Relaxed structures from a DFT study of atomic Ir adsorbed on Ir(211)

They can include metastable forms and reference structures, such as a clean host or a free molecule. Learned potentials proposed many of the starting structures, and made any amorphous part.

A slab (Ir73), relaxed in rev-vdW-DF2 with the first 36 atoms held:
73
Lattice="10.5678 0 0 -2.1136 10.3543 0 0 0 22.5" pbc="T T F"
Ir 9.511 0.863 6
Ir 7.397 2.589 6
Ir 5.284 4.314 6
Ir 3.17 6.04 6
Ir 1.057 7.766 6
Ir -1.057 9.492 6
Ir 3.523 0 6.788
Ir 1.409 1.726 6.788
Ir -0.705 3.451 6.788
Ir 7.75 5.177 6.788
Ir 5.636 6.903 6.788
Ir 3.523 8.629 6.788
Ir 5.988 0.863 7.575
Ir 3.875 2.589 7.575
Ir 1.761 4.314 7.575
Ir -0.352 6.04 7.575
Ir 8.102 7.766 7.575
Ir 5.988 9.492 7.575
Ir 0 0 8.363
Ir 8.454 1.726 8.363
Ir 6.341 3.451 8.363
Ir 4.227 5.177 8.363
Ir 2.114 6.903 8.363
Ir 0 8.629 8.363
Ir 2.466 0.863 9.151
Ir 0.352 2.589 9.151
Ir 8.806 4.314 9.151
Ir 6.693 6.04 9.151
Ir 4.579 7.766 9.151
Ir 2.466 9.492 9.151
Ir 7.045 0 9.938
Ir 4.932 1.726 9.938
Ir 2.818 3.451 9.938
Ir 0.705 5.177 9.938
Ir -1.409 6.903 9.938
Ir 7.045 8.629 9.938
Ir 9.496 0.844 10.713
Ir 7.386 2.567 10.722
Ir 5.267 4.301 10.717
Ir 3.159 6.027 10.716
Ir 1.047 7.746 10.717
Ir -1.075 9.476 10.722
Ir 1.384 1.7 11.468
Ir 9.843 3.422 11.468
Ir 7.727 5.156 11.464
Ir 5.614 6.88 11.458
Ir 3.505 8.602 11.458
Ir 1.393 10.328 11.464
Ir 5.982 9.484 12.235
Ir 5.991 0.862 12.257
Ir 3.873 2.604 12.259
Ir 1.761 4.314 12.255
Ir -0.337 6.041 12.259
Ir 8.101 7.769 12.257
Ir 8.421 1.773 13.131
Ir 6.336 3.453 13.12
Ir 0.002 8.624 13.12
Ir -2.06 10.332 13.131
Ir 4.235 5.179 13.156
Ir 2.114 6.912 13.156
Ir 2.488 0.852 13.795
Ir 8.792 4.334 13.795
Ir 6.68 6.042 13.786
Ir 4.573 7.758 13.781
Ir 2.471 9.48 13.786
Ir 0.329 2.56 13.872
Ir 4.883 1.658 14.502
Ir 2.761 3.374 14.503
Ir 0.641 5.106 14.503
Ir 9.102 6.842 14.502
Ir 7.024 8.595 14.532
Ir 4.903 10.327 14.532
Ir 9.399 0.726 15.233

A slab (Ir73), relaxed in rev-vdW-DF2 with the first 36 atoms held:
73
Lattice="10.5678 0 0 -2.1136 10.3543 0 0 0 22.5" pbc="T T F"
Ir 9.511 0.863 6
Ir 7.397 2.589 6
Ir 5.284 4.314 6
Ir 3.17 6.04 6
Ir 1.057 7.766 6
Ir -1.057 9.492 6
Ir 3.523 0 6.788
Ir 1.409 1.726 6.788
Ir -0.705 3.451 6.788
Ir 7.75 5.177 6.788
Ir 5.636 6.903 6.788
Ir 3.523 8.629 6.788
Ir 5.988 0.863 7.575
Ir 3.875 2.589 7.575
Ir 1.761 4.314 7.575
Ir -0.352 6.04 7.575
Ir 8.102 7.766 7.575
Ir 5.988 9.492 7.575
Ir 0 0 8.363
Ir 8.454 1.726 8.363
Ir 6.341 3.451 8.363
Ir 4.227 5.177 8.363
Ir 2.114 6.903 8.363
Ir 0 8.629 8.363
Ir 2.466 0.863 9.151
Ir 0.352 2.589 9.151
Ir 8.806 4.314 9.151
Ir 6.693 6.04 9.151
Ir 4.579 7.766 9.151
Ir 2.466 9.492 9.151
Ir 7.045 0 9.938
Ir 4.932 1.726 9.938
Ir 2.818 3.451 9.938
Ir 0.705 5.177 9.938
Ir -1.409 6.903 9.938
Ir 7.045 8.629 9.938
Ir 9.5 0.846 10.713
Ir 7.39 2.563 10.7
Ir 5.261 4.302 10.7
Ir 3.156 6.025 10.713
Ir 1.043 7.751 10.722
Ir -1.068 9.475 10.722
Ir 1.39 1.7 11.467
Ir 9.843 3.429 11.477
Ir 7.734 5.157 11.454
Ir 5.619 6.878 11.477
Ir 3.501 8.605 11.467
Ir 1.386 10.326 11.463
Ir 5.992 0.848 12.251
Ir 3.86 2.589 12.251
Ir 1.763 4.327 12.259
Ir -0.367 6.033 12.269
Ir 8.098 7.75 12.269
Ir 6 9.496 12.259
Ir 6.329 3.437 12.954
Ir 8.481 1.699 13.117
Ir 4.196 5.197 13.117
Ir 2.102 6.907 13.146
Ir -0.001 8.628 13.148
Ir -2.108 10.344 13.146
Ir 2.495 0.868 13.802
Ir 0.353 2.567 13.787
Ir 4.558 7.762 13.787
Ir 2.465 9.522 13.801
Ir 8.777 4.279 13.87
Ir 6.664 6.005 13.87
Ir 4.983 1.789 14.536
Ir 2.762 3.407 14.514
Ir 0.641 5.09 14.503
Ir 9.11 6.843 14.526
Ir 6.972 8.549 14.503
Ir 4.899 10.291 14.514
Ir 6.577 3.747 15.345
